Relaxed point defects in CaLaMgTaO6 (P21)

Each is one defect in a periodic cell, named by the atoms that it adds and removes. Nearby atoms may have rearranged, and its site needn't be the most stable one. Unless it was free, the lattice is the bulk crystal's, which may come from another functional.

Ca in place of one O atom (Ca9La8Mg8O47Ta8, charge -2), loosely relaxed in r2SCAN+rVV10:
80
Lattice="-11.0563 0 0.0076 -5.5159 5.6171 -7.8671 -5.5159 -5.6171 -7.8671" pbc="T T T"
Ta -20.68 -0.01 -13.864
Ta -15.183 0.017 -13.855
O -11.237 1.174 -13.52
O -16.256 -1.622 -13.425
O -16.733 1.134 -13.367
La -12.329 -0.252 -11.896
O -9.351 0.039 -11.874
O -14.639 0.124 -11.875
La -9.622 2.556 -11.822
O -12.852 -2.721 -11.744
La -17.942 -0.321 -11.698
La -15.259 2.601 -11.736
O -11.31 1.186 -10.27
O -16.169 -1.688 -10.163
O -10.846 -1.671 -10.199
O -16.694 1.103 -10.193
O -16.378 3.849 -10.033
Ta -7.027 2.439 -9.862
Ta -6.909 -2.609 -9.846
Mg -15.096 -0.037 -9.795
Mg -9.721 0.02 -9.769
Ta -12.356 2.775 -9.759
Ta -12.4 -2.825 -9.724
O -8.652 -3.779 -9.59
O -13.982 -3.969 -9.514
O -8.073 -1.03 -9.453
O -13.945 1.631 -9.488
O -13.487 4.391 -9.465
O -7.994 4.477 -9.457
O -13.45 -1.201 -9.444
O -8.769 1.777 -9.42
Ca -7.19 -4.621 -8.099
O -11.883 -3.04 -7.889
Ca -15.174 -2.578 -7.949
Ca -9.631 -2.48 -7.907
O -11.89 2.608 -7.897
Ca -14.89 2.969 -7.902
Ca -6.393 4.261 -7.898
O -15.586 5.492 -7.877
Ca -12.499 -5.383 -7.834
O -6.42 -2.531 -7.843
O -15.592 -0.195 -7.816
O -10.255 -0.189 -7.804
Ca -6.829 -0.036 -7.755
Ca -12.533 0.247 -7.814
Ca -9.568 3.11 -7.784
O -10.191 5.468 -7.839
O -14.076 -4.011 -6.256
O -8.589 -3.942 -6.311
O -14.073 1.589 -6.268
O -13.601 4.434 -6.252
O -8.044 4.476 -6.27
O -13.589 -1.174 -6.245
O -8.1 -1.1 -6.127
O -8.662 1.623 -6.111
Ta -15.138 -0.049 -5.955
Ta -9.732 -0.021 -5.962
Mg -12.409 -2.826 -5.937
Mg -6.905 -2.761 -5.897
Mg -12.395 2.779 -5.929
Mg -6.951 2.597 -5.822
O -5.318 3.964 -5.711
O -10.791 -1.642 -5.522
O -5.272 -1.584 -5.468
O -11.288 1.113 -5.496
O -5.703 1.086 -5.503
O -12.872 -2.54 -3.983
O -3.669 0.11 -3.968
O -12.891 2.834 -3.97
O -7.363 -2.727 -3.883
La -6.896 -0.251 -3.906
O -9.296 0.022 -3.917
La -9.724 2.529 -3.892
La -4.161 2.562 -3.93
La -12.373 -0.266 -3.745
O -5.338 -1.652 -2.371
O -5.786 1.187 -2.365
O -11.287 1.249 -2.231
Mg -9.664 -0.039 -1.919
Mg -4.147 -0.006 -1.928

Ca in place of one O atom (Ca9La8Mg8O47Ta8, charge -4), loosely relaxed in r2SCAN+rVV10:
80
Lattice="-11.0563 0 0.0076 -5.5159 5.6171 -7.8671 -5.5159 -5.6171 -7.8671" pbc="T T T"
O -13.427 -1.042 -14.117
Ta -15.152 -0.014 -14.003
Ta -20.658 0.006 -13.815
O -16.673 1.349 -13.556
O -10.738 -1.574 -13.354
O -11.177 1.187 -13.444
La -17.33 -0.596 -12.289
La -12.447 -0.203 -11.925
O -14.815 -0.016 -11.895
O -9.212 0.111 -11.871
O -12.932 -2.693 -11.769
La -15.293 2.546 -11.811
La -9.694 2.627 -11.827
Ca -7.626 0.418 -10.387
O -10.894 -1.617 -10.29
O -11.334 1.206 -10.296
O -16.68 1.286 -10.3
O -16.307 -1.669 -10.105
Ta -12.425 -2.76 -9.772
Ta -7.026 -2.592 -9.794
Mg -15.208 0.016 -9.783
Ta -12.426 2.805 -9.758
Ta -6.934 2.869 -9.659
Mg -9.985 -0.047 -9.579
O -13.993 -3.935 -9.483
O -8.549 -3.861 -9.526
O -13.524 -1.147 -9.493
O -14.008 1.675 -9.486
O -13.466 4.455 -9.442
O -8.055 4.511 -9.328
O -8.158 -1.107 -8.905
Ca -15.273 -2.563 -7.968
O -11.861 2.486 -7.952
Ca -15.178 3.105 -7.958
Ca -12.548 -5.234 -7.871
Ca -6.901 -5.197 -7.883
O -11.927 -2.886 -7.925
O -6.437 -2.876 -7.854
Ca -9.567 3.086 -7.888
O -10.317 5.477 -7.914
Ca -9.561 -2.607 -7.759
O -15.672 -0.162 -7.804
Ca -12.665 0.226 -7.809
O -6.322 2.726 -7.799
O -15.647 5.436 -7.804
O -10.435 -0.289 -7.727
Ca -6.915 0.347 -7.531
O -14.089 -3.973 -6.315
O -8.587 1.559 -6.252
O -14.129 1.651 -6.317
O -13.494 4.475 -6.267
O -8.492 -3.971 -6.22
O -13.657 -1.139 -6.173
O -8.154 -1.149 -6.07
Ta -9.747 -0.02 -5.958
Mg -12.383 2.654 -6.047
Mg -12.451 -2.768 -5.914
Mg -6.912 -2.777 -5.932
Ta -15.2 0.033 -5.928
Mg -6.887 2.86 -5.915
O -10.519 3.691 -5.825
O -5.352 -1.51 -5.483
O -11.309 1.058 -5.525
O -5.757 1.163 -5.526
O -10.867 -1.563 -5.386
O -3.692 0.132 -3.953
O -12.643 2.651 -3.998
O -7.354 -2.715 -3.872
La -6.907 -0.193 -3.906
O -9.267 0.149 -3.923
La -9.785 2.524 -3.885
La -3.989 2.691 -3.911
O -12.912 -2.717 -3.847
La -12.345 -0.228 -3.716
O -5.357 -1.629 -2.354
O -5.788 1.261 -2.364
O -10.727 -1.637 -2.294
O -11.298 1.243 -2.191
Mg -9.677 0.013 -1.877
Mg -4.16 0.046 -1.923

Ca in place of one O atom (Ca9La8Mg8O47Ta8, charge +3, atomic moments summing to 0.4 μB), loosely relaxed in r2SCAN+rVV10:
80
Lattice="-11.0563 0 0.0076 -5.5159 5.6171 -7.8671 -5.5159 -5.6171 -7.8671" pbc="T T T"
O -13.526 -1.073 -14.147
O -19.035 -1.139 -14.038
Ta -20.614 0.024 -13.825
Ta -15.262 -0.01 -13.761
O -11.213 1.119 -13.478
O -16.293 -1.616 -13.391
O -16.794 1.13 -13.357
O -9.242 0.038 -11.853
La -9.786 2.606 -11.887
O -18.378 -2.754 -11.765
La -17.937 -0.294 -11.804
La -12.372 -0.206 -11.816
O -14.741 0.102 -11.829
La -15.145 2.654 -11.774
O -12.861 -2.675 -11.729
O -11.21 1.216 -10.253
O -16.385 -1.657 -10.198
O -10.844 -1.669 -10.182
O -10.785 3.933 -10.159
O -16.836 1.172 -10.141
Ta -18.025 2.669 -9.944
O -16.378 3.858 -9.933
Ta -6.893 -2.772 -9.788
Mg -15.16 -0.02 -9.779
Mg -9.666 -0.019 -9.79
Ta -12.343 2.765 -9.77
Ta -12.429 -2.804 -9.715
O -8.583 -3.863 -9.606
O -13.947 1.635 -9.555
O -14.025 -3.931 -9.54
O -13.508 -1.192 -9.467
O -7.98 -1.157 -9.532
O -13.456 4.394 -9.544
O -8.476 1.639 -9.429
O -7.903 4.377 -9.33
Ca -12.463 -5.385 -7.909
Ca -7.732 -4.883 -7.872
O -11.92 -3.019 -7.882
O -6.507 -2.94 -7.907
Ca -15.178 -2.629 -7.881
Ca -9.692 -2.461 -7.912
Ca -6.939 0.122 -7.853
O -11.973 2.627 -7.885
Ca -14.664 3.038 -7.861
Ca -9.614 3.066 -7.871
O -15.391 5.478 -7.853
O -15.69 -0.215 -7.849
O -10.201 -0.171 -7.826
Ca -12.503 0.2 -7.837
Ca -6.177 4.388 -7.771
O -10.071 5.525 -7.819
O -14.088 -3.964 -6.186
O -8.689 -3.898 -6.154
O -13.616 -1.156 -6.207
O -8.093 -1.12 -6.212
O -14.053 1.574 -6.219
O -8.593 1.636 -6.222
Mg -12.413 -2.802 -5.961
Ta -15.19 -0.022 -6.017
Ta -9.68 -0.009 -5.987
Mg -6.924 -2.792 -5.937
Mg -12.378 2.766 -5.905
Mg -6.986 2.681 -5.74
O -5.269 3.957 -5.744
O -5.307 -1.594 -5.563
O -5.726 1.146 -5.593
O -10.832 -1.58 -5.485
O -11.223 1.162 -5.495
O -9.254 0.031 -3.951
O -3.73 0.067 -3.981
O -12.894 -2.689 -3.91
O -7.263 -2.741 -3.908
La -6.87 -0.235 -3.934
La -12.423 -0.139 -3.938
La -9.703 2.533 -3.872
La -4.2 2.581 -3.95
O -5.802 1.199 -2.359
O -11.319 1.205 -2.289
Mg -4.207 -0.016 -1.98
Mg -9.626 -0.022 -1.94

Ca in place of one O atom (Ca9La8Mg8O47Ta8, charge +1, atomic moments summing to 0.8 μB), loosely relaxed in r2SCAN+rVV10:
80
Lattice="-11.0563 0 0.0076 -5.5159 5.6171 -7.8671 -5.5159 -5.6171 -7.8671" pbc="T T T"
O -13.539 -1.048 -14.164
O -19.049 -1.145 -14.038
Ta -20.631 0.012 -13.839
Ta -15.255 -0.021 -13.77
O -11.206 1.14 -13.482
O -16.292 -1.624 -13.397
O -16.794 1.118 -13.407
La -12.353 -0.217 -11.853
O -9.254 0.049 -11.853
O -18.392 -2.69 -11.759
O -12.842 -2.69 -11.77
La -17.943 -0.202 -11.79
O -14.711 0.077 -11.848
La -15.209 2.622 -11.75
La -9.67 2.598 -11.83
O -16.722 1.148 -10.262
O -11.242 1.199 -10.261
O -16.368 -1.655 -10.198
O -10.833 -1.672 -10.189
O -10.808 3.942 -10.187
O -16.358 3.892 -9.973
Ta -6.899 -2.736 -9.801
Mg -15.144 -0.034 -9.784
Mg -9.675 -0.006 -9.785
Ta -6.92 2.593 -9.762
Ta -12.345 2.76 -9.754
Ta -12.419 -2.812 -9.742
O -14.02 -3.934 -9.556
O -8.612 -3.794 -9.604
O -13.492 -1.2 -9.485
O -7.959 -1.103 -9.517
O -13.936 1.617 -9.511
O -8.578 1.69 -9.493
O -13.455 4.388 -9.515
O -7.952 4.497 -9.395
Ca -12.481 -5.392 -7.88
Ca -7.751 -4.842 -7.898
O -11.926 -3.019 -7.9
O -6.519 -2.904 -7.903
Ca -15.188 -2.651 -7.876
Ca -9.701 -2.443 -7.878
O -11.914 2.612 -7.882
Ca -14.805 2.988 -7.89
Ca -9.557 3.093 -7.87
O -15.38 5.492 -7.862
O -15.655 -0.248 -7.837
O -10.21 -0.163 -7.82
Ca -6.884 0.131 -7.811
Ca -12.513 0.214 -7.833
Ca -6.234 4.453 -7.83
O -10.09 5.531 -7.828
O -14.081 -3.977 -6.212
O -8.695 -3.891 -6.158
O -13.593 -1.163 -6.213
O -8.086 -1.093 -6.19
O -14.077 1.586 -6.243
O -8.66 1.658 -6.149
Ta -15.165 -0.045 -5.993
Ta -9.706 -0.003 -5.969
Mg -12.418 -2.817 -5.944
Mg -6.917 -2.791 -5.911
Mg -6.951 2.651 -5.853
Mg -12.394 2.759 -5.902
O -5.285 3.996 -5.721
O -10.802 -1.62 -5.522
O -5.283 -1.61 -5.533
O -11.272 1.117 -5.454
O -5.712 1.106 -5.548
O -3.696 0.078 -3.979
La -4.196 2.572 -3.964
O -12.863 -2.731 -3.932
O -7.313 -2.745 -3.89
La -6.875 -0.261 -3.933
O -9.266 0.024 -3.937
La -9.705 2.526 -3.888
La -12.4 -0.314 -3.819
O -5.793 1.195 -2.374
O -11.33 1.228 -2.267
Mg -4.189 -0.026 -1.986
Mg -9.622 -0.031 -1.939

Ca in place of one O atom (Ca9La8Mg8O47Ta8, charge -1, atomic moments summing to 2.3 μB), loosely relaxed in r2SCAN+rVV10:
80
Lattice="-11.0563 0 0.0076 -5.5159 5.6171 -7.8671 -5.5159 -5.6171 -7.8671" pbc="T T T"
O -13.526 -0.998 -14.16
O -19.054 -1.149 -14.064
Ta -20.622 0.025 -13.832
Ta -15.249 -0.018 -13.793
O -11.196 1.16 -13.46
O -16.28 -1.641 -13.421
O -16.815 1.086 -13.408
La -12.359 -0.237 -11.887
O -9.244 0.031 -11.862
O -18.399 -2.739 -11.81
O -12.839 -2.697 -11.789
O -14.727 0.062 -11.848
La -9.574 2.59 -11.783
La -17.917 -0.285 -11.705
La -15.3 2.588 -11.727
O -11.283 1.193 -10.297
O -10.842 -1.665 -10.216
O -16.75 1.079 -10.17
O -16.283 -1.7 -10.146
O -16.336 3.942 -10.023
Ta -12.413 -2.81 -9.752
Ta -6.94 -2.746 -9.818
Mg -15.127 -0.057 -9.77
Mg -9.693 0.01 -9.793
Ta -12.357 2.76 -9.772
O -14.011 -3.929 -9.558
O -8.715 -3.775 -9.617
O -8.663 1.717 -9.599
Ta -6.897 2.603 -9.65
O -13.452 -1.181 -9.498
O -8.037 -1.104 -9.483
O -13.954 1.624 -9.501
O -13.447 4.403 -9.492
Ca -12.477 -5.385 -7.866
Ca -7.719 -4.761 -7.947
O -11.91 -3.018 -7.909
Ca -15.268 -2.699 -7.926
Ca -9.683 -2.407 -7.884
Ca -6.808 0.017 -7.863
O -11.902 2.597 -7.904
Ca -14.834 3.008 -7.895
Ca -9.504 3.073 -7.885
O -15.387 5.536 -7.861
O -6.534 -2.787 -7.849
O -15.584 -0.301 -7.811
O -10.234 -0.142 -7.824
Ca -12.532 0.229 -7.81
Ca -6.252 4.478 -7.828
O -10.105 5.518 -7.84
O -14.088 1.584 -6.267
O -14.081 -3.959 -6.224
O -8.716 -3.871 -6.165
O -13.547 -1.152 -6.152
O -8.069 -1.046 -6.185
O -8.704 1.686 -6.111
Ta -15.144 -0.068 -5.959
Ta -9.709 0.01 -5.972
Mg -12.404 -2.833 -5.939
Mg -6.924 -2.782 -5.884
Mg -6.944 2.615 -5.911
Mg -12.392 2.756 -5.925
O -5.281 4.01 -5.72
O -10.77 -1.637 -5.555
O -5.279 -1.602 -5.483
O -11.299 1.097 -5.475
O -5.691 1.096 -5.526
O -3.67 0.079 -3.963
La -4.186 2.566 -3.968
O -12.785 -2.753 -3.92
O -7.384 -2.723 -3.884
La -6.888 -0.262 -3.937
O -9.274 0.036 -3.943
La -9.719 2.53 -3.881
La -12.366 -0.343 -3.793
O -5.814 1.184 -2.379
O -5.309 -1.67 -2.345
O -11.301 1.223 -2.274
Mg -4.191 -0.018 -1.983
Mg -9.619 -0.023 -1.941
O -2.422 -1.076 -1.542

Ca in place of one O atom (Ca9La8Mg8O47Ta8, charge -3, atomic moments summing to 0.8 μB), loosely relaxed in r2SCAN+rVV10:
80
Lattice="-11.0563 0 0.0076 -5.5159 5.6171 -7.8671 -5.5159 -5.6171 -7.8671" pbc="T T T"
O -13.422 -1.064 -14.15
O -19.03 -1.149 -14.114
Ta -15.112 -0.004 -13.998
Ta -20.663 0.009 -13.819
O -11.184 1.191 -13.457
O -16.662 1.327 -13.548
O -10.732 -1.601 -13.377
La -17.335 -0.611 -12.271
La -12.415 -0.217 -11.917
O -14.773 0.01 -11.898
O -9.279 0.113 -11.85
O -12.912 -2.705 -11.766
La -15.282 2.544 -11.817
La -9.72 2.649 -11.814
O -18.45 2.889 -11.63
Ca -7.638 0.507 -10.465
O -10.903 -1.633 -10.276
O -11.339 1.21 -10.279
O -16.661 1.294 -10.27
O -16.244 -1.683 -10.136
Ta -7.037 -2.537 -9.839
Mg -15.192 0.011 -9.785
Ta -12.432 -2.773 -9.746
Ta -12.437 2.803 -9.748
Mg -9.992 -0.063 -9.591
Ta -6.856 2.94 -9.605
O -13.995 -3.946 -9.477
O -8.566 -3.865 -9.527
O -13.514 -1.151 -9.488
O -14.014 1.679 -9.466
O -13.496 4.443 -9.427
O -8.193 -1.062 -8.996
Ca -15.286 -2.57 -7.992
Ca -12.528 -5.251 -7.864
Ca -6.917 -5.119 -7.927
O -11.925 -2.895 -7.909
O -6.468 -2.794 -7.871
O -11.868 2.498 -7.944
Ca -15.13 3.092 -7.893
Ca -9.579 3.09 -7.873
O -10.284 5.471 -7.907
Ca -9.561 -2.612 -7.794
O -15.668 -0.173 -7.802
Ca -12.654 0.218 -7.808
O -6.345 2.596 -7.816
O -15.674 5.422 -7.801
O -10.427 -0.299 -7.727
Ca -6.917 0.212 -7.512
O -14.084 -3.985 -6.299
O -8.576 1.535 -6.273
O -14.122 1.629 -6.302
O -8.489 -3.967 -6.23
O -13.655 -1.151 -6.157
O -8.168 -1.173 -6.078
Ta -9.75 -0.029 -5.959
Mg -12.386 2.662 -6.049
Mg -12.452 -2.781 -5.889
Mg -6.913 -2.78 -5.934
Ta -15.2 0.015 -5.934
Mg -6.89 2.83 -5.91
O -10.532 3.718 -5.832
O -5.358 -1.525 -5.489
O -11.294 1.081 -5.546
O -5.758 1.138 -5.527
O -10.893 -1.552 -5.358
O -3.708 0.12 -3.956
O -12.649 2.648 -4.017
O -7.349 -2.712 -3.867
La -6.912 -0.188 -3.888
O -9.266 0.146 -3.925
La -9.749 2.525 -3.884
La -4.004 2.664 -3.868
La -12.369 -0.117 -3.766
O -10.777 -1.591 -2.331
O -5.355 -1.629 -2.334
O -5.797 1.248 -2.346
O -11.298 1.269 -2.195
Mg -9.687 0.026 -1.874
Mg -4.154 0.052 -1.919
O -2.473 -1.053 -1.517

Ca in place of one Ta atom (Ca9La8Mg8O48Ta7, charge -3), loosely relaxed in r2SCAN+rVV10:
80
Lattice="-11.0563 0 0.0076 -5.5159 5.6171 -7.8671 -5.5159 -5.6171 -7.8671" pbc="T T T"
O -19.144 -1.145 -14.107
O -13.602 -1.14 -14.132
Ta -20.717 0.004 -13.866
Ta -15.187 -0.013 -13.875
O -16.35 -1.578 -13.376
O -16.755 1.145 -13.433
O -11.213 1.176 -13.401
O -10.821 -1.553 -13.332
O -14.688 0.014 -11.873
O -9.229 0.083 -11.86
La -12.361 -0.206 -11.821
O -18.373 -2.679 -11.741
O -12.894 -2.691 -11.737
La -17.907 -0.15 -11.746
La -15.312 2.548 -11.733
La -9.602 2.566 -11.691
O -16.689 1.061 -10.328
O -10.855 -1.659 -10.21
O -11.367 1.18 -10.197
O -16.337 -1.705 -10.143
Mg -15.17 -0.036 -9.773
Mg -9.7 -0.014 -9.769
Ta -12.423 -2.807 -9.732
Ta -6.9 -2.8 -9.727
Ta -12.431 2.807 -9.713
Ca -6.869 2.813 -9.722
O -14.01 -3.924 -9.463
O -8.551 -3.834 -9.518
O -7.967 -1.161 -9.47
O -8.714 1.636 -9.512
O -13.498 -1.183 -9.431
O -14.009 1.671 -9.448
O -13.455 4.471 -9.444
Ca -9.493 3.107 -7.991
Ca -6.977 -5.418 -7.899
O -11.865 -3.003 -7.904
O -6.4 -3.012 -7.882
Ca -15.16 -2.548 -7.875
Ca -6.989 0.393 -7.928
O -11.861 2.628 -7.884
Ca -15.215 3.056 -7.925
Ca -12.502 -5.358 -7.806
Ca -9.574 -2.536 -7.837
O -15.756 -0.212 -7.818
O -10.23 -0.234 -7.821
Ca -12.499 0.292 -7.831
O -15.733 5.433 -7.836
O -10.23 5.455 -7.838
O -6.26 2.521 -7.694
O -14.093 -4.023 -6.341
O -8.57 -4.01 -6.271
O -13.615 -1.118 -6.311
O -14.125 1.634 -6.283
O -8.63 1.658 -6.273
O -8.06 -1.099 -6.248
Mg -12.431 -2.796 -5.981
Ta -15.199 -0.008 -5.988
Ta -9.676 0.014 -5.992
Mg -6.898 -2.812 -5.924
Mg -12.435 2.807 -5.939
Mg -6.899 2.793 -5.919
O -10.771 -1.601 -5.53
O -5.268 -1.595 -5.487
O -11.27 1.133 -5.516
O -5.69 1.146 -5.425
O -12.918 -2.705 -4.073
O -3.677 0.125 -3.994
O -9.171 0.193 -4.001
O -7.384 -2.711 -3.866
La -6.853 -0.255 -3.938
La -9.743 2.6 -3.949
La -4.155 2.594 -3.944
La -12.377 -0.347 -3.818
O -10.663 -1.564 -2.437
O -5.776 1.232 -2.368
O -5.347 -1.651 -2.33
O -11.292 1.238 -2.327
Mg -9.637 0.015 -1.924
Mg -4.161 0.043 -1.926
O -2.53 -0.959 -1.622

Ca in place of one Ta atom (Ca9La8Mg8O48Ta7, charge -2, atomic moments summing to 0.9 μB), loosely relaxed in r2SCAN+rVV10:
80
Lattice="-11.0563 0 0.0076 -5.5159 5.6171 -7.8671 -5.5159 -5.6171 -7.8671" pbc="T T T"
Ta -20.732 0.012 -13.861
Ta -15.186 -0.009 -13.875
O -16.346 -1.578 -13.396
O -16.751 1.148 -13.43
O -11.217 1.191 -13.402
O -10.847 -1.547 -13.334
O -14.689 0.003 -11.879
O -9.237 0.084 -11.86
La -17.907 -0.154 -11.755
La -12.371 -0.196 -11.815
O -18.376 -2.682 -11.749
O -12.912 -2.689 -11.73
La -15.292 2.544 -11.741
La -9.61 2.567 -11.693
O -16.686 1.062 -10.32
O -10.86 -1.651 -10.212
O -11.346 1.192 -10.204
O -16.344 -1.698 -10.146
Mg -15.164 -0.04 -9.777
Mg -9.698 -0.012 -9.764
Ta -12.422 -2.807 -9.729
Ta -6.901 -2.798 -9.745
Ta -12.416 2.813 -9.736
Ca -6.859 2.789 -9.699
O -14.006 -3.934 -9.459
O -8.542 -3.843 -9.518
O -7.984 -1.171 -9.489
O -8.685 1.624 -9.462
O -13.997 1.673 -9.466
O -13.498 -1.184 -9.426
O -13.464 4.462 -9.431
Ca -9.552 3.104 -7.983
Ca -7 -5.347 -7.894
O -11.87 -3.005 -7.9
O -6.412 -2.979 -7.888
Ca -15.163 -2.569 -7.891
Ca -7.028 0.259 -7.925
O -11.884 2.628 -7.891
Ca -15.054 3.113 -7.927
Ca -12.499 -5.358 -7.8
Ca -9.584 -2.551 -7.833
O -15.757 -0.224 -7.825
O -10.227 -0.245 -7.814
Ca -12.483 0.285 -7.843
O -15.759 5.422 -7.831
O -10.229 5.469 -7.843
O -6.174 2.424 -7.608
O -14.093 -4.026 -6.328
O -8.56 -4.011 -6.271
O -13.608 -1.13 -6.301
O -14.112 1.628 -6.303
O -8.627 1.654 -6.284
O -13.653 4.456 -6.256
O -8.087 4.472 -6.313
O -8.066 -1.101 -6.24
Mg -12.424 -2.804 -5.966
Ta -15.166 -0.018 -6.009
Ta -9.689 0.015 -5.984
Mg -6.899 -2.8 -5.923
Mg -12.429 2.805 -5.937
Mg -6.968 2.833 -5.858
O -5.716 1.2 -5.566
O -10.781 -1.597 -5.509
O -5.273 -1.57 -5.489
O -11.27 1.135 -5.51
O -12.904 -2.722 -4.027
La -6.847 -0.239 -3.953
O -9.166 0.191 -3.995
O -3.725 0.154 -4.013
La -4.153 2.623 -3.953
O -7.371 -2.692 -3.87
La -9.754 2.609 -3.94
La -12.383 -0.336 -3.802
O -10.667 -1.579 -2.411
O -5.772 1.238 -2.389
O -5.339 -1.643 -2.329
O -11.295 1.235 -2.32
Mg -9.641 0.017 -1.922
Mg -4.158 0.046 -1.926
O -2.512 -0.973 -1.613

La in place of one O atom (Ca8La9Mg8O47Ta8, charge +1), loosely relaxed in r2SCAN+rVV10:
80
Lattice="-11.0563 0 0.0076 -5.5159 5.6171 -7.8671 -5.5159 -5.6171 -7.8671" pbc="T T T"
O -13.609 -1.055 -14.143
Ta -20.699 -0.05 -13.9
Ta -15.169 0.126 -13.775
O -16.322 -1.488 -13.481
O -11.223 1.142 -13.48
O -10.843 -1.608 -13.446
O -16.713 1.27 -13.349
La -12.383 -0.23 -11.878
O -9.243 0.051 -11.875
O -18.362 -2.6 -11.754
O -14.707 0.099 -11.837
La -9.671 2.608 -11.847
La -17.882 -0.062 -11.73
La -15.212 2.656 -11.663
O -12.7 2.851 -11.714
O -10.975 -1.815 -10.424
O -16.628 1.306 -10.307
O -16.39 -1.571 -10.163
Mg -9.863 -0.441 -10.077
O -11.061 1.187 -10.139
Ta -12.516 -2.881 -9.797
Ta -6.924 -2.738 -9.793
Mg -15.124 0.009 -9.815
Ta -12.335 2.801 -9.707
Ta -7.042 2.79 -9.702
O -8.571 -3.735 -9.552
O -13.48 -1.199 -9.574
O -14.078 -3.993 -9.514
O -7.959 -0.933 -9.502
O -13.873 1.623 -9.479
O -13.512 4.369 -9.504
La -8.666 1.295 -8.658
Ca -15.256 2.948 -7.961
Ca -12.525 -5.365 -7.861
O -12.017 -2.971 -7.931
O -6.452 -2.771 -7.891
Ca -15.12 -2.63 -7.877
Ca -12.525 0.22 -7.874
O -6.393 2.26 -7.851
O -11.78 2.618 -7.88
Ca -9.689 3.664 -7.916
O -15.72 5.43 -7.857
O -10.181 -5.418 -7.811
Ca -6.928 -5.264 -7.817
O -10.195 -0.318 -7.842
O -15.379 -0.204 -7.842
Ca -9.729 -2.738 -7.745
Ca -6.492 -0.346 -7.593
O -14.094 -4.022 -6.254
O -8.773 1.714 -6.286
O -13.613 4.466 -6.284
O -8.517 -3.922 -6.168
O -14.088 1.665 -6.248
O -13.501 -1.12 -6.128
O -8.06 -1.069 -6.087
Mg -6.951 2.731 -5.988
Mg -12.409 2.84 -5.965
Mg -12.432 -2.808 -5.919
Mg -6.884 -2.826 -5.876
Ta -15.057 -0.006 -5.945
Ta -9.732 -0.044 -5.9
O -5.265 -1.555 -5.655
O -10.789 -1.629 -5.52
O -11.288 1.127 -5.487
O -5.669 1.091 -5.527
La -4.164 2.55 -4.068
O -3.671 0.093 -3.959
La -9.787 2.64 -3.98
O -7.464 2.817 -3.958
O -12.888 -2.667 -3.902
La -6.87 -0.227 -3.919
O -9.297 0.093 -3.947
La -12.371 -0.278 -3.818
O -5.81 1.19 -2.372
O -10.927 -1.621 -2.281
O -11.339 1.317 -2.252
O -5.284 -1.587 -2.239
Mg -9.71 -0.022 -1.906
Mg -4.124 0.134 -1.944
O -2.446 -0.987 -1.516

La in place of one O atom (Ca8La9Mg8O47Ta8, charge +3), loosely relaxed in r2SCAN+rVV10:
80
Lattice="-11.0563 0 0.0076 -5.5159 5.6171 -7.8671 -5.5159 -5.6171 -7.8671" pbc="T T T"
O -19.135 -1.123 -14.026
O -13.653 -1.013 -13.997
Ta -20.692 0.017 -13.831
Ta -15.278 0.055 -13.841
O -16.363 -1.568 -13.403
O -10.854 -1.494 -13.383
O -16.844 1.178 -13.326
O -11.227 1.155 -13.329
La -9.797 2.621 -11.856
O -18.369 -2.748 -11.78
O -12.872 -2.622 -11.751
O -14.886 0.067 -11.781
O -9.185 0.117 -11.808
La -15.229 2.577 -11.765
La -17.916 -0.199 -11.716
La -12.464 -0.149 -11.728
O -10.844 -1.635 -10.167
O -11.248 1.263 -10.181
O -16.922 1.33 -10.098
Ta -6.987 -3.038 -9.869
O -16.404 -1.767 -9.922
Mg -9.699 -0.045 -9.857
Ta -17.979 3.097 -9.921
Ta -12.392 -2.812 -9.781
Mg -15.197 0.019 -9.782
O -8.69 -3.863 -9.707
Ta -12.438 2.857 -9.742
O -14.002 -3.931 -9.567
O -14.009 1.688 -9.578
O -13.514 -1.176 -9.46
O -7.893 -1.195 -9.396
O -6.679 -3.427 -7.923
O -11.987 -2.987 -7.897
Ca -14.717 -2.607 -7.882
Ca -9.616 -2.563 -7.908
O -10.017 -0.049 -7.88
O -15.71 0.087 -7.882
Ca -12.404 0.281 -7.929
La -7.256 0.903 -7.908
O -11.978 2.68 -7.896
Ca -15.151 3.079 -7.945
O -6.511 3.061 -7.913
Ca -9.758 3.201 -7.855
Ca -12.549 -5.388 -7.837
O -15.589 5.484 -7.83
O -10.223 5.528 -7.834
Ca -6.841 5.54 -7.797
Ca -6.195 -1.439 -7.736
O -13.607 -1.062 -6.308
O -8.02 -1.06 -6.296
O -14.102 -3.959 -6.194
O -14.087 1.679 -6.215
O -8.63 1.772 -6.237
O -8.772 -3.881 -6.097
Ta -9.697 0.014 -5.965
Ta -15.174 0.101 -6.024
Mg -12.439 2.861 -5.961
Mg -12.416 -2.809 -5.933
Mg -6.951 2.989 -5.854
Mg -7.028 -3.044 -5.835
O -5.287 -1.603 -5.736
O -5.763 1.249 -5.651
O -10.828 -1.527 -5.562
O -11.239 1.195 -5.613
La -12.483 -0.102 -4.114
O -3.825 0.092 -4.061
La -6.862 -0.202 -3.998
O -9.198 0.158 -4.029
La -4.237 2.66 -4.003
O -7.322 -2.699 -3.903
O -12.922 -2.611 -3.925
La -9.705 2.682 -3.912
O -11.32 1.143 -2.446
O -5.801 1.246 -2.429
O -10.769 -1.608 -2.295
O -5.354 -1.616 -2.336
Mg -9.638 0.037 -1.952
Mg -4.239 0.047 -1.96
O -2.567 -1.056 -1.728
O -8.001 -1.157 -1.646
